Relaxed point defects in ZnCa2Sn2O7 (Cmc21)

Each is one defect in a periodic cell, named by the atoms that it adds and removes. Nearby atoms may have rearranged, and its site needn't be the most stable one. Unless it was free, the lattice is the bulk crystal's, which may come from another functional.

One interstitial H atom (Ca16HO56Sn16Zn8, charge +1), loosely relaxed in r2SCAN+rVV10:
97
Lattice="0 0 11.0259 9.8564 2.7219 5.5129 0 10.8876 5.5129" pbc="T T T"
O 1.475 2.235 1.84
Ca 3.841 1.07 2.29
Zn 0.004 1.239 2.8
H 3.87 2.642 4.03
O 1.391 3.224 4.611
Ca 3.812 4.312 5.388
Sn 1.871 1.401 5.453
O 3.863 1.989 5.484
Sn 7.945 4.117 5.467
Sn 1.887 6.855 5.459
Zn 0.023 9.667 5.552
O 5.986 4.649 5.681
O 3.88 7.3 5.66
O 7.416 2.477 6.606
O 2.359 10.597 6.559
O 2.321 5.25 6.667
O 1.441 2.244 7.333
O 8.424 4.972 7.341
O 1.421 7.704 7.339
Ca 3.801 1.348 7.867
Ca 6.077 4.077 7.936
Ca 6.078 9.465 7.921
Ca 3.771 6.815 7.955
Sn 1.867 4.063 8.241
Sn 7.948 6.782 8.232
Sn 1.869 9.503 8.231
O 3.873 3.59 8.3
O 5.952 6.311 8.406
O 3.879 9.074 8.362
O 2.388 11.168 9.344
O 7.416 2.984 9.37
O 2.424 5.699 9.398
O 7.45 8.437 9.367
O 1.442 3.229 10.111
O 8.382 5.928 10.101
O 1.454 8.638 10.111
O 8.422 11.384 10.096
O 9.835 3.423 10.493
O 0.007 6.15 10.516
O 9.855 8.886 10.469
Ca 3.816 4.13 10.599
Ca 6.051 6.841 10.683
Ca 3.8 9.563 10.653
Ca 6.072 12.291 10.667
Sn 1.905 1.406 10.968
Sn 7.928 4.107 10.987
Sn 1.921 6.805 11.021
Sn 7.937 9.567 10.984
Zn 9.804 6.948 11.102
O 3.886 1.922 11.182
O 5.948 4.608 11.175
O 3.887 7.341 11.161
O 5.957 10.072 11.158
O 7.416 2.453 12.124
O 7.418 7.906 12.123
O 2.471 10.669 12.105
O 2.576 5.118 12.213
O 8.394 10.408 12.849
O 8.391 4.956 12.852
O 1.471 7.658 12.875
O 0.017 4.742 13.247
O 0.015 10.179 13.222
O 9.831 12.911 13.246
O 9.817 7.455 13.269
Ca 6.035 4.013 13.434
Ca 6.049 9.51 13.426
Ca 3.809 6.808 13.454
Sn 7.912 6.772 13.742
Sn 1.925 9.525 13.717
Sn 7.926 12.23 13.726
Sn 1.889 4.031 13.793
Zn 9.841 3.96 13.822
Zn 9.84 9.408 13.831
O 5.944 6.234 13.939
O 3.894 9.017 13.917
O 5.946 11.736 13.903
O 3.893 3.258 14.22
O 7.425 2.992 14.873
O 2.503 5.65 14.918
O 7.411 8.432 14.88
O 2.448 11.182 14.859
O 8.4 5.93 15.605
O 1.457 8.657 15.579
O 8.398 11.364 15.587
O 9.855 3.446 15.985
Ca 6.061 6.865 16.202
Ca 3.797 9.544 16.18
Ca 6.049 12.289 16.171
Sn 7.938 9.56 16.49
Zn 9.814 6.927 16.599
Zn 9.837 12.357 16.567
O 5.953 10.064 16.692
O 7.457 7.905 17.634
O 8.418 10.416 18.35
Sn 7.955 12.224 19.249
Zn 9.831 9.413 19.34
O 5.986 11.696 19.444

One interstitial H atom (Ca16HO56Sn16Zn8, charge -1), loosely relaxed in r2SCAN+rVV10:
97
Lattice="0 0 11.0259 9.8564 2.7219 5.5129 0 10.8876 5.5129" pbc="T T T"
O 1.504 2.153 1.875
Ca 3.798 1.319 2.419
O -0.001 4.857 3.08
O 1.523 3.15 4.556
Ca 3.797 4.091 5.12
Zn 0.002 4.263 5.141
O 0.002 6.215 5.33
Sn 1.917 1.359 5.463
Sn 7.937 4.08 5.475
Sn 1.947 6.824 5.49
O 3.9 1.867 5.648
O 5.957 4.581 5.648
O 3.917 7.362 5.68
O 7.432 2.416 6.602
O 2.494 5.176 6.61
O 2.429 10.579 6.601
O 1.456 2.197 7.312
O 8.354 4.884 7.382
O 1.49 7.674 7.367
O 0.002 10.141 7.739
Ca 3.803 1.311 7.918
Ca 6.058 4.047 7.922
O 0.001 4.705 7.918
Ca 3.825 6.752 7.935
Ca 6.055 9.465 7.904
Sn 1.935 4.026 8.163
Sn 7.993 6.781 8.175
Sn 1.929 9.481 8.238
Zn 9.853 3.926 8.305
Zn 0.006 6.658 8.253
O 3.918 3.526 8.388
O 5.992 6.283 8.365
O 3.911 8.979 8.424
O 7.405 2.954 9.369
O 2.458 5.656 9.369
O 7.386 8.428 9.395
O 2.454 11.117 9.376
O 1.516 3.096 9.972
O 8.332 5.871 10.074
O 1.462 8.658 10.109
O 8.428 11.333 10.071
O 0.002 6.214 10.388
O 9.854 3.408 10.474
Ca 6.055 6.801 10.638
Ca 3.776 4.081 10.667
Zn 0.002 4.152 10.711
Ca 3.822 9.546 10.68
Ca 6.042 12.282 10.668
Sn 1.905 6.816 10.95
Sn 1.913 1.354 10.991
Sn 7.931 4.08 10.975
Sn 7.916 9.542 11.008
O 3.889 7.32 11.142
Zn 0.002 9.631 11.083
Zn 9.853 12.339 11.085
O 3.89 1.855 11.177
O 5.938 4.572 11.153
O 5.955 10.089 11.208
O 7.416 2.436 12.122
O 2.432 5.203 12.128
O 7.362 7.895 12.125
O 2.439 10.601 12.121
H 0.012 4.004 12.201
O 8.391 4.921 12.823
O 1.443 7.685 12.829
O 8.375 10.395 12.883
O 0 10.174 13.251
Ca 6.043 4.031 13.425
Ca 3.8 6.742 13.41
Ca 6.04 9.469 13.455
Sn 1.864 4.056 13.681
Sn 7.923 6.75 13.678
Sn 1.919 9.49 13.737
Zn 9.852 3.97 13.826
Sn 7.93 12.202 13.752
O 3.871 3.557 13.874
O 5.939 6.247 13.9
Zn 0.004 6.781 13.865
O 3.887 8.962 13.925
O 5.949 11.694 13.942
O 7.416 2.956 14.881
O 2.466 5.704 14.902
O 7.399 8.378 14.889
O 2.439 11.119 14.885
O 8.343 5.823 15.487
O 1.425 8.612 15.585
O 8.395 11.38 15.625
O 9.853 3.406 16.019
Ca 6.066 6.811 16.18
Ca 3.826 9.561 16.179
Ca 6.043 12.275 16.191
Sn 7.957 9.538 16.469
O 5.978 10.052 16.667
O 7.427 7.923 17.643
O 8.414 10.406 18.349
Sn 7.936 12.212 19.249
O 5.961 11.691 19.436
